Relaxed structures from a DFT study of a C dangling bond (backed by three Si) near the interface of Al2O3 on 4H-SiC(0001)

They can include metastable forms and reference structures, such as a clean host or a free molecule. Learned potentials proposed many of the starting structures, and made any amorphous part.

A periodic cell (Al50C75H3O81Si75, net moment 1 μB), relaxed in HSE06:
284
Lattice="11.0974 0 0 -0.4268 11.0892 0 0.2194 0.2714 24.2736" pbc="T T T"
C 8.171 0.79 0.118
C 10.313 3.076 0.224
C 7.306 3.743 0.213
C 4.27 4.436 0.182
C 6.474 6.65 0.227
C 0.425 8.201 0.208
C 5.573 9.617 0.178
C 0.046 0.083 0.289
C 3.418 7.511 0.281
C 8.667 8.905 0.253
C 2.576 10.471 0.273
C 5.167 1.518 0.446
C 2.201 2.333 0.367
C 1.28 5.229 0.367
C 9.45 5.973 0.428
Si 6.48 0.253 0.783
Si 8.595 2.515 0.793
Si 5.6 3.279 0.841
Si 4.728 6.188 0.772
Si 6.884 8.394 0.794
Si 0.446 1.834 0.882
Si 7.722 5.445 0.906
Si 1.692 7.009 0.87
Si 3.909 9.206 0.906
Si 0.863 9.891 0.887
Si 8.991 10.673 0.857
Si 3.463 1.064 0.986
Si 2.624 4.049 1.002
Si 9.903 7.694 0.99
Si 10.695 4.735 1.056
C 6.457 0.294 2.722
C 8.589 2.517 2.724
C 4.725 6.223 2.708
C 6.896 8.434 2.713
C 3.454 1.054 2.836
C 0.479 1.799 2.777
C 5.593 3.271 2.757
C 2.606 4.022 2.848
C 7.723 5.468 2.79
C 1.74 6.963 2.775
C 9.872 7.702 2.844
C 3.88 9.202 2.779
C 0.903 9.92 2.777
C 9.012 10.663 2.754
C 10.708 4.737 2.885
Si 1.739 0.553 3.422
Si 9.857 1.299 3.392
Si 6.881 2.025 3.362
Si 3.902 2.787 3.434
Si 8.986 4.23 3.432
Si 6.009 4.998 3.391
Si 3.037 5.756 3.416
Si 8.15 7.201 3.407
Si 5.175 7.946 3.358
Si 2.177 8.687 3.412
Si 10.289 9.437 3.418
Si 7.307 10.157 3.374
Si 4.333 10.909 3.411
Si 0.9 3.506 3.461
Si 0.051 6.475 3.461
C 1.75 0.553 5.308
C 9.862 1.3 5.292
C 6.874 2.028 5.271
C 3.894 2.777 5.316
C 0.904 3.507 5.335
C 8.999 4.243 5.317
C 6.013 4.997 5.287
C 3.037 5.741 5.307
C 0.05 6.47 5.335
C 8.15 7.209 5.298
C 5.169 7.947 5.268
C 2.181 8.685 5.303
C 10.291 9.437 5.304
C 7.302 10.161 5.275
C 4.319 10.906 5.297
Si 6.453 0.304 5.91
Si 3.462 1.047 5.923
Si 0.472 1.782 5.936
Si 8.572 2.52 5.924
Si 5.606 3.269 5.917
Si 2.614 4.011 5.937
Si 10.713 4.74 5.943
Si 7.722 5.485 5.922
Si 4.744 6.23 5.923
Si 1.758 6.963 5.944
Si 9.859 7.709 5.926
Si 6.871 8.44 5.915
Si 3.892 9.178 5.919
Si 0.902 9.916 5.931
Si 9.005 10.663 5.916
C 6.444 0.3 7.795
C 3.462 1.048 7.805
C 0.478 1.78 7.818
C 8.569 2.522 7.812
C 5.61 3.273 7.803
C 2.614 4.007 7.821
C 10.715 4.739 7.824
C 7.733 5.491 7.803
C 4.746 6.229 7.811
C 1.757 6.954 7.827
C 9.862 7.711 7.802
C 6.868 8.441 7.801
C 3.887 9.18 7.813
C 0.907 9.908 7.813
C 9.004 10.664 7.8
Si 8.138 0.793 8.436
Si 5.175 1.544 8.42
Si 2.191 2.28 8.445
Si 10.28 3.005 8.433
Si 4.326 4.5 8.437
Si 9.437 5.991 8.441
Si 0.471 8.181 8.449
Si 8.574 8.936 8.434
Si 2.609 10.418 8.449
Si 10.721 11.136 8.432
Si 7.311 3.782 8.453
Si 1.328 5.228 8.459
Si 6.457 6.715 8.45
Si 3.463 7.455 8.452
Si 5.594 9.667 8.454
C 8.115 0.787 10.331
C 5.176 1.557 10.291
C 10.268 2.99 10.311
C 4.329 4.494 10.33
C 9.455 6.008 10.311
C 6.463 6.71 10.333
C 3.453 7.449 10.347
C 0.481 8.168 10.341
C 8.57 8.943 10.31
C 10.726 11.121 10.313
C 2.197 2.286 10.354
C 7.323 3.805 10.367
C 1.326 5.209 10.364
C 5.583 9.66 10.359
C 2.608 10.431 10.353
Si 0.472 1.766 10.895
Si 8.553 2.508 10.894
Si 5.623 3.272 10.915
Si 2.626 4.009 10.944
Si 10.684 4.73 10.937
Si 4.762 6.226 10.937
Si 0.905 9.886 10.948
Si 8.996 10.661 10.9
Si 6.4 0.299 10.974
Si 3.489 1.073 10.955
Si 7.783 5.552 11.029
Si 1.75 6.926 10.963
Si 9.854 7.729 10.955
Si 6.872 8.427 10.991
Si 3.875 9.172 10.951
H 0.496 1.721 12.37
H 4.734 6.201 12.428
O 10.566 4.66 12.518
O 9.074 10.739 12.534
O 6.173 0.35 12.603
O 3.636 1.166 12.632
O 8.437 2.446 12.557
O 5.618 3.198 12.587
O 2.788 4.024 12.625
O 1.834 6.881 12.625
O 9.744 7.906 12.607
O 6.909 8.295 12.588
O 3.752 9.264 12.603
O 0.887 9.687 12.591
O 7.99 5.725 12.655
Al 4.036 2.916 13.547
Al 8.108 7.431 13.546
Al 4.243 10.834 13.469
Al 9.562 1.04 13.746
Al 6.909 2.364 13.747
Al 9.366 4.087 13.662
Al 2.011 8.49 13.666
Al 10.159 9.438 13.681
Al 2.555 5.417 13.932
O 10.331 2.607 14.133
O 10.468 11.113 14.411
O 7.956 1.029 14.598
O 5.145 1.961 14.633
O 7.744 3.774 14.581
O 8.696 8.906 14.61
O 2.719 10.136 14.594
O 3.936 4.393 14.728
O 2.874 7.079 14.721
O 0.478 8.786 14.77
O 2.015 1.652 14.89
Al 1.08 11.028 14.874
O 1.269 4.537 14.955
Al 0.706 2.786 15.06
O 9.775 5.207 15.053
O 5.141 10.482 15.139
O 7.64 6.818 15.235
Al 7.969 5.137 15.717
Al 6.683 11.186 15.778
Al 0.146 5.477 15.977
Al 3.815 9.618 16.063
Al 4.741 1.371 16.237
Al 8.152 8.383 16.215
Al 4.441 4.384 16.416
Al 2.835 7.16 16.478
O 10.955 2.388 16.64
O 0.968 6.89 16.609
Al 0.372 8.618 16.596
O 0.578 10.668 16.625
O 6.225 4.369 16.763
O 4.524 8.009 16.822
O 2.304 8.88 16.842
O 6.399 1.382 16.893
O 7.364 10.014 16.891
O 3.468 11.12 17.027
O 4.046 2.765 17.132
O 9.705 8.46 17.149
O 8.89 5.067 17.317
O 3.249 5.531 17.261
Al 0.234 0.941 17.567
O 0.35 4.701 17.635
Al 6.846 2.944 17.702
O 7.289 7.448 17.708
Al 10.04 3.567 17.756
Al 1.917 10.434 17.857
O 8.53 2.63 18.096
Al 5.626 7.783 18.199
O 1.843 1.087 18.385
Al 1.883 5.158 18.415
Al 8.636 6.477 18.358
O 9.655 11.223 18.542
Al 3.276 2.102 18.575
O 0.58 9.06 18.628
Al 7.128 10.311 18.679
O 5.548 9.481 18.888
Al 9.897 9.067 18.974
O 10.636 2.613 19.239
O 2.377 3.545 19.204
O 2.706 9.976 19.341
Al 9.15 1.457 19.401
O 6.158 3.457 19.368
O 9.815 7.237 19.418
O 7.375 0.807 19.548
O 4.596 1.187 19.492
O 5.358 6.459 19.513
O 8.192 9.302 19.612
O 1.696 6.422 19.681
Al 4.309 10.467 19.672
O 8.129 5.513 19.765
Al 1.778 8.415 19.842
Al 6.472 5.116 19.946
Al 1.014 2.83 20.124
Al 5.911 2.054 20.474
O 3.365 8.11 20.626
Al 9.428 6.292 20.923
O 10.205 9.694 20.966
O 1.526 1.365 21.059
Al 4.426 6.88 21.06
O 9.62 1.152 21.202
O 0.68 4.175 21.199
Al 1.509 5.805 21.427
Al 8.514 9.188 21.411
O 4.502 10.314 21.436
Al 11.158 0.258 21.499
O 1.365 9.097 21.523
O 4.437 2.544 21.637
O 3.427 5.458 21.609
O 11.024 6.845 21.729
O 8.277 7.399 21.711
O 7.214 2.342 21.789
O 6.445 5.146 21.783
O 5.723 7.87 21.857
O 9.246 4.698 22.016
Al 3.023 9.322 22.047
O 7.261 10.357 21.969
Al 3.003 1.44 22.143
Al 8.256 0.941 22.377
Al 7.657 3.957 22.52
Al -0.013 8.529 22.527
Al 5.745 9.591 22.488
Al 3.951 4.054 22.63
Al 6.884 6.784 22.572
Al 10.838 4.22 22.74
O 2.759 10.957 23.05
O 3.528 8.055 23.145
O 9.351 9.138 23.131
O 0.376 0.332 23.152
O 2.603 2.818 23.187
O 1.222 5.268 23.228
H 9.721 6.291 23.614

A periodic cell (Al50C75H3O81Si75, charge -1), relaxed in HSE06:
284
Lattice="11.0974 0 0 -0.4268 11.0892 0 0.2194 0.2714 24.2736" pbc="T T T"
C 8.16 0.795 0.12
C 10.312 3.076 0.228
C 7.297 3.741 0.219
C 4.269 4.443 0.192
C 6.472 6.653 0.236
C 0.422 8.205 0.214
C 5.571 9.621 0.186
C 0.039 0.081 0.299
C 5.138 1.522 0.257
C 3.415 7.506 0.283
C 8.662 8.908 0.257
C 2.576 10.47 0.283
C 2.206 2.333 0.371
C 1.274 5.231 0.373
C 9.442 5.973 0.436
Si 6.41 0.314 0.747
Si 8.586 2.514 0.789
Si 5.572 3.204 0.806
Si 4.725 6.181 0.776
Si 6.874 8.404 0.798
Si 0.455 1.835 0.878
Si 7.71 5.436 0.909
Si 1.689 7.01 0.872
Si 3.907 9.207 0.901
Si 0.866 9.898 0.893
Si 8.976 10.682 0.858
Si 3.536 1.085 0.952
Si 2.625 4.049 0.999
Si 9.898 7.696 0.991
Si 10.69 4.734 1.058
C 6.456 0.292 2.715
C 8.585 2.517 2.725
C 5.59 3.272 2.749
C 4.723 6.224 2.715
C 6.893 8.435 2.719
C 3.45 1.053 2.824
C 0.476 1.798 2.777
C 2.604 4.022 2.849
C 7.718 5.468 2.796
C 1.736 6.964 2.78
C 9.867 7.702 2.847
C 3.877 9.201 2.779
C 0.899 9.919 2.784
C 9.006 10.663 2.758
C 10.704 4.737 2.889
Si 6.869 2.022 3.35
Si 1.748 0.556 3.411
Si 9.854 1.3 3.387
Si 3.905 2.779 3.422
Si 8.98 4.228 3.429
Si 6.002 4.986 3.383
Si 3.035 5.754 3.413
Si 8.145 7.2 3.405
Si 5.172 7.947 3.356
Si 2.176 8.689 3.409
Si 10.284 9.439 3.415
Si 7.294 10.166 3.368
Si 4.332 10.917 3.398
Si 0.899 3.505 3.456
Si 0.048 6.474 3.46
C 1.747 0.553 5.306
C 9.859 1.299 5.293
C 6.872 2.028 5.271
C 3.892 2.776 5.314
C 0.902 3.506 5.335
C 8.996 4.242 5.319
C 6.01 4.997 5.289
C 3.035 5.74 5.309
C 0.048 6.47 5.337
C 8.148 7.208 5.3
C 5.167 7.948 5.271
C 2.179 8.685 5.305
C 10.288 9.436 5.306
C 7.3 10.16 5.277
C 4.316 10.905 5.296
Si 6.45 0.304 5.903
Si 3.46 1.047 5.915
Si 0.47 1.78 5.931
Si 8.568 2.519 5.919
Si 5.604 3.268 5.91
Si 2.613 4.009 5.931
Si 10.71 4.739 5.939
Si 7.718 5.484 5.919
Si 4.743 6.229 5.919
Si 1.756 6.963 5.941
Si 9.856 7.709 5.923
Si 6.869 8.442 5.912
Si 3.891 9.18 5.915
Si 0.9 9.917 5.925
Si 9.001 10.662 5.912
C 6.442 0.299 7.795
C 3.46 1.048 7.804
C 0.476 1.779 7.818
C 8.567 2.521 7.812
C 5.608 3.273 7.803
C 2.612 4.006 7.821
C 10.713 4.739 7.824
C 7.731 5.49 7.804
C 4.744 6.228 7.812
C 1.755 6.953 7.827
C 9.86 7.71 7.803
C 6.867 8.44 7.803
C 3.885 9.179 7.814
C 0.905 9.907 7.813
C 9.002 10.663 7.801
Si 8.136 0.792 8.433
Si 5.173 1.544 8.417
Si 2.189 2.279 8.441
Si 10.279 3.004 8.43
Si 7.309 3.781 8.45
Si 4.325 4.499 8.434
Si 9.435 5.99 8.439
Si 6.455 6.714 8.448
Si 3.461 7.455 8.449
Si 0.47 8.181 8.446
Si 8.572 8.936 8.432
Si 2.607 10.417 8.445
Si 10.719 11.135 8.428
Si 1.326 5.227 8.456
Si 5.593 9.667 8.452
C 8.115 0.786 10.331
C 5.174 1.556 10.291
C 10.267 2.989 10.31
C 4.327 4.492 10.331
C 9.454 6.006 10.311
C 6.462 6.709 10.334
C 3.452 7.449 10.348
C 0.479 8.166 10.34
C 8.569 8.942 10.311
C 10.725 11.119 10.312
C 2.196 2.285 10.354
C 7.321 3.803 10.369
C 1.325 5.209 10.365
C 5.583 9.659 10.36
C 2.606 10.429 10.353
Si 0.471 1.765 10.892
Si 8.552 2.507 10.892
Si 5.621 3.27 10.916
Si 2.625 4.008 10.944
Si 10.683 4.728 10.935
Si 4.76 6.225 10.936
Si 0.904 9.884 10.946
Si 8.995 10.66 10.9
Si 6.4 0.299 10.972
Si 3.488 1.071 10.953
Si 7.783 5.55 11.028
Si 1.749 6.926 10.964
Si 9.853 7.728 10.953
Si 6.871 8.426 10.991
Si 3.874 9.171 10.95
H 0.493 1.719 12.367
H 4.731 6.198 12.427
O 10.565 4.658 12.517
O 9.075 10.738 12.534
O 6.175 0.353 12.602
O 3.636 1.164 12.63
O 8.438 2.443 12.556
O 5.615 3.193 12.59
O 2.787 4.023 12.627
O 1.834 6.882 12.627
O 9.746 7.904 12.607
O 6.911 8.293 12.589
O 3.754 9.264 12.602
O 0.885 9.682 12.589
O 7.991 5.724 12.655
Al 8.112 7.43 13.548
Al 4.246 10.834 13.472
Al 4.029 2.907 13.551
Al 9.566 1.04 13.745
Al 6.91 2.359 13.745
Al 9.366 4.088 13.663
Al 2.011 8.493 13.668
Al 10.165 9.436 13.683
Al 2.557 5.415 13.936
O 10.332 2.608 14.134
O 10.475 11.115 14.406
O 7.959 1.025 14.595
O 5.141 1.949 14.633
O 7.746 3.772 14.579
O 8.701 8.903 14.611
O 2.721 10.14 14.59
O 3.938 4.387 14.733
O 2.878 7.078 14.722
O 0.48 8.789 14.774
O 2.021 1.662 14.878
Al 1.085 11.036 14.882
O 1.269 4.541 14.957
Al 0.707 2.789 15.06
O 9.777 5.206 15.051
O 5.154 10.463 15.128
O 7.643 6.814 15.233
Al 7.968 5.133 15.723
Al 6.686 11.181 15.776
Al 0.145 5.479 15.985
Al 3.824 9.614 16.059
Al 4.747 1.381 16.248
Al 8.156 8.38 16.219
Al 4.447 4.386 16.422
Al 2.837 7.16 16.482
O 10.967 2.39 16.639
O 0.97 6.892 16.606
Al 0.375 8.621 16.607
O 0.586 10.684 16.63
O 6.237 4.365 16.757
O 4.526 8.004 16.828
O 2.308 8.883 16.832
O 6.41 1.388 16.884
O 7.368 10.01 16.887
O 3.478 11.118 17.011
O 4.052 2.77 17.143
O 9.708 8.46 17.151
O 8.903 5.072 17.316
O 3.252 5.53 17.264
Al 0.249 0.959 17.596
O 0.36 4.703 17.64
Al 6.86 2.942 17.714
O 7.288 7.444 17.707
Al 10.056 3.566 17.765
Al 1.931 10.439 17.852
O 8.547 2.638 18.107
Al 5.626 7.779 18.213
O 1.869 1.087 18.39
Al 1.89 5.155 18.43
Al 8.639 6.479 18.364
O 9.67 11.213 18.545
Al 3.294 2.109 18.6
O 0.588 9.055 18.62
Al 7.135 10.304 18.679
O 5.553 9.478 18.889
Al 9.906 9.072 18.988
O 10.674 2.583 19.224
O 2.381 3.546 19.213
O 2.717 9.97 19.329
Al 9.157 1.444 19.409
O 6.157 3.468 19.359
O 9.821 7.235 19.42
O 7.399 0.798 19.522
O 4.623 1.177 19.476
O 5.356 6.465 19.526
O 8.195 9.292 19.611
O 1.7 6.423 19.688
Al 4.317 10.459 19.685
O 8.128 5.513 19.763
Al 1.786 8.413 19.844
Al 6.471 5.123 19.959
Al 1.032 2.823 20.152
Al 5.89 2.083 20.489
O 3.374 8.117 20.625
Al 9.428 6.294 20.932
O 10.204 9.701 20.961
O 1.548 1.361 21.082
Al 4.422 6.887 21.094
O 9.626 1.158 21.204
O 0.67 4.179 21.199
Al 1.514 5.805 21.444
Al 8.511 9.193 21.418
O 4.494 10.32 21.445
Al 11.167 0.264 21.508
O 1.363 9.086 21.517
O 4.405 2.587 21.561
O 3.425 5.459 21.623
O 7.23 2.361 21.748
O 11.022 6.848 21.733
O 8.271 7.401 21.706
O 6.442 5.156 21.788
O 5.724 7.886 21.869
O 9.242 4.704 22.018
O 7.261 10.37 21.961
Al 3.016 9.321 22.063
Al 3.058 1.442 22.183
Al 8.247 0.958 22.385
Al 7.649 3.957 22.533
Al -0.014 8.531 22.536
Al 5.745 9.615 22.503
Al 3.968 4.042 22.65
Al 6.882 6.794 22.584
Al 10.831 4.222 22.747
O 3.511 8.027 23.14
O 9.344 9.129 23.131
O 2.727 10.929 23.054
O 0.348 0.302 23.161
O 2.601 2.829 23.186
O 1.21 5.273 23.233
H 9.713 6.29 23.621

A periodic cell (Al50C75H3O81Si75, charge +1), relaxed in HSE06:
284
Lattice="11.0974 0 0 -0.4268 11.0892 0 0.2194 0.2714 24.2736" pbc="T T T"
C 8.188 0.786 0.109
C 10.322 3.074 0.223
C 7.316 3.74 0.212
C 4.275 4.42 0.183
C 6.477 6.643 0.22
C 0.43 8.198 0.204
C 5.575 9.605 0.17
C 0.057 0.081 0.283
C 3.423 7.508 0.28
C 8.672 8.901 0.25
C 2.587 10.467 0.273
C 2.212 2.331 0.364
C 1.286 5.225 0.361
C 9.457 5.971 0.424
C 5.208 1.502 0.643
Si 6.532 0.207 0.755
Si 8.606 2.514 0.795
Si 4.735 6.19 0.773
Si 6.893 8.383 0.788
Si 0.448 1.831 0.886
Si 5.627 3.316 0.866
Si 7.731 5.449 0.904
Si 1.694 7.007 0.868
Si 3.912 9.2 0.911
Si 0.864 9.884 0.886
Si 9.006 10.665 0.853
Si 3.429 1.045 1.022
Si 2.626 4.048 1.008
Si 9.909 7.692 0.988
Si 10.701 4.733 1.054
C 6.425 0.325 2.72
C 8.587 2.52 2.722
C 4.723 6.227 2.705
C 6.891 8.437 2.705
C 9.01 10.667 2.748
C 0.475 1.802 2.778
C 5.588 3.271 2.78
C 2.604 4.024 2.849
C 7.722 5.471 2.787
C 1.738 6.965 2.773
C 9.87 7.703 2.841
C 3.877 9.207 2.78
C 0.9 9.922 2.776
C 3.445 1.059 2.864
C 10.708 4.739 2.883
Si 1.718 0.551 3.435
Si 9.855 1.303 3.396
Si 6.888 2.042 3.377
Si 8.988 4.236 3.435
Si 6.009 5.019 3.397
Si 3.033 5.761 3.42
Si 8.152 7.204 3.408
Si 5.171 7.95 3.361
Si 2.171 8.687 3.416
Si 10.286 9.435 3.42
Si 7.313 10.15 3.362
Si 4.314 10.905 3.427
Si 3.889 2.796 3.454
Si 0.895 3.51 3.466
Si 0.049 6.477 3.464
C 1.744 0.556 5.313
C 9.858 1.305 5.29
C 6.871 2.033 5.275
C 3.889 2.781 5.325
C 0.901 3.511 5.336
C 8.996 4.247 5.315
C 6.009 5 5.288
C 3.032 5.744 5.307
C 0.046 6.474 5.335
C 8.146 7.214 5.294
C 5.164 7.95 5.265
C 2.176 8.688 5.303
C 10.285 9.441 5.302
C 7.292 10.17 5.261
C 4.313 10.909 5.303
Si 6.447 0.309 5.917
Si 3.454 1.051 5.934
Si 0.467 1.788 5.944
Si 8.572 2.526 5.931
Si 5.603 3.276 5.926
Si 2.607 4.018 5.946
Si 10.71 4.745 5.948
Si 7.721 5.49 5.926
Si 4.737 6.234 5.928
Si 1.752 6.966 5.949
Si 9.855 7.712 5.93
Si 6.864 8.443 5.914
Si 3.886 9.178 5.926
Si 0.897 9.916 5.937
Si 9.002 10.67 5.915
C 6.439 0.305 7.795
C 3.458 1.052 7.809
C 0.474 1.784 7.819
C 8.565 2.526 7.812
C 5.607 3.278 7.806
C 2.61 4.011 7.824
C 10.711 4.743 7.825
C 7.728 5.496 7.801
C 4.742 6.233 7.81
C 1.752 6.957 7.827
C 9.857 7.715 7.801
C 6.864 8.448 7.796
C 3.882 9.183 7.814
C 0.902 9.911 7.814
C 8.997 10.668 7.796
Si 8.134 0.798 8.44
Si 5.171 1.548 8.425
Si 10.277 3.01 8.438
Si 4.322 4.505 8.442
Si 9.433 5.995 8.444
Si 8.57 8.94 8.435
Si 10.716 11.139 8.434
Si 2.186 2.284 8.451
Si 7.308 3.787 8.457
Si 1.323 5.232 8.464
Si 6.453 6.72 8.451
Si 3.458 7.458 8.456
Si 0.467 8.184 8.453
Si 5.589 9.671 8.457
Si 2.604 10.42 8.454
C 8.112 0.791 10.331
C 5.172 1.561 10.292
C 10.265 2.994 10.312
C 4.325 4.497 10.331
C 9.451 6.011 10.312
C 6.459 6.715 10.33
C 3.449 7.452 10.347
C 0.476 8.172 10.341
C 8.565 8.947 10.309
C 10.722 11.124 10.312
C 2.193 2.289 10.355
C 7.32 3.809 10.367
C 1.321 5.213 10.366
C 5.579 9.664 10.357
C 2.604 10.434 10.354
Si 0.468 1.769 10.898
Si 8.55 2.512 10.898
Si 5.621 3.276 10.917
Si 2.623 4.012 10.947
Si 10.679 4.733 10.94
Si 4.759 6.23 10.94
Si 8.992 10.664 10.902
Si 6.397 0.302 10.976
Si 3.485 1.075 10.959
Si 7.779 5.557 11.031
Si 1.746 6.929 10.965
Si 9.85 7.733 10.956
Si 6.868 8.432 10.992
Si 3.871 9.175 10.953
Si 0.901 9.889 10.95
H 0.494 1.72 12.371
H 4.733 6.205 12.429
O 10.559 4.664 12.52
O 9.073 10.742 12.534
O 6.17 0.348 12.603
O 3.634 1.168 12.634
O 8.435 2.448 12.558
O 5.618 3.2 12.587
O 2.786 4.026 12.625
O 1.831 6.883 12.624
O 9.74 7.91 12.606
O 6.903 8.303 12.588
O 3.75 9.265 12.603
O 0.885 9.691 12.592
O 7.979 5.736 12.654
Al 4.036 2.919 13.549
Al 8.102 7.435 13.546
Al 4.241 10.835 13.47
Al 9.369 4.081 13.668
Al 2.012 8.489 13.666
Al 10.158 9.437 13.681
Al 9.562 1.038 13.75
Al 6.908 2.367 13.75
Al 2.555 5.417 13.933
O 10.333 2.605 14.134
O 10.468 11.112 14.412
O 7.956 1.03 14.599
O 5.15 1.966 14.633
O 7.745 3.775 14.582
O 8.693 8.91 14.609
O 2.719 10.136 14.597
O 3.937 4.394 14.725
O 2.874 7.079 14.719
O 0.478 8.78 14.766
O 2.018 1.651 14.894
Al 1.082 11.028 14.87
O 1.27 4.536 14.955
Al 0.709 2.785 15.061
O 9.775 5.205 15.056
O 5.135 10.494 15.145
O 7.64 6.821 15.236
Al 7.969 5.139 15.715
Al 6.686 11.186 15.778
Al 0.149 5.476 15.975
Al 3.813 9.619 16.065
Al 4.745 1.362 16.232
Al 8.154 8.382 16.212
Al 4.442 4.382 16.412
Al 2.838 7.158 16.476
O 10.955 2.384 16.641
O 0.971 6.886 16.612
Al 0.376 8.614 16.588
O 0.58 10.661 16.622
O 6.225 4.371 16.766
O 4.526 8.011 16.818
O 2.304 8.877 16.845
O 6.4 1.376 16.899
O 7.365 10.014 16.894
O 3.468 11.119 17.04
O 4.05 2.76 17.126
O 9.709 8.459 17.146
O 8.884 5.059 17.319
O 3.253 5.53 17.258
Al 0.232 0.931 17.554
O 0.348 4.697 17.633
Al 6.848 2.943 17.691
O 7.295 7.448 17.711
Al 10.037 3.564 17.751
Al 1.914 10.428 17.86
O 8.528 2.62 18.092
Al 5.631 7.782 18.187
O 1.835 1.084 18.389
Al 1.883 5.156 18.403
Al 8.638 6.471 18.355
O 9.655 11.222 18.541
Al 3.275 2.095 18.561
O 0.58 9.062 18.632
Al 7.128 10.311 18.678
O 5.551 9.478 18.892
Al 9.896 9.061 18.959
O 10.627 2.622 19.245
O 2.383 3.542 19.199
O 2.707 9.968 19.345
Al 9.156 1.458 19.395
O 6.168 3.447 19.371
O 9.815 7.237 19.416
O 4.589 1.19 19.504
O 5.363 6.45 19.503
O 7.368 0.807 19.568
O 8.198 9.307 19.614
O 1.699 6.417 19.678
Al 4.309 10.469 19.661
O 8.134 5.51 19.77
Al 1.777 8.411 19.838
Al 6.478 5.107 19.935
Al 1.017 2.825 20.108
Al 5.938 2.03 20.459
O 3.357 8.096 20.635
Al 9.433 6.29 20.917
Al 4.431 6.868 21.034
O 10.211 9.683 20.979
O 1.529 1.362 21.054
O 9.629 1.141 21.199
O 0.693 4.165 21.199
Al 1.512 5.8 21.415
Al 8.518 9.181 21.405
O 4.504 10.307 21.43
Al 11.169 0.249 21.492
O 1.37 9.107 21.526
O 3.436 5.452 21.609
O 4.464 2.518 21.682
O 11.03 6.84 21.728
O 8.285 7.395 21.716
O 7.22 2.33 21.806
O 6.448 5.135 21.782
O 5.722 7.855 21.849
O 9.253 4.693 22.02
Al 3.029 9.318 22.036
O 7.264 10.345 21.975
Al 2.997 1.435 22.131
Al 8.269 0.928 22.358
Al 7.666 3.953 22.509
Al -0.013 8.529 22.513
Al 5.744 9.572 22.469
Al 3.957 4.051 22.618
Al 6.887 6.773 22.559
Al 10.848 4.212 22.732
O 0.392 0.343 23.148
O 9.354 9.14 23.133
O 2.779 10.965 23.059
O 2.606 2.811 23.191
O 1.23 5.263 23.227
O 3.544 8.075 23.155
H 9.728 6.289 23.61
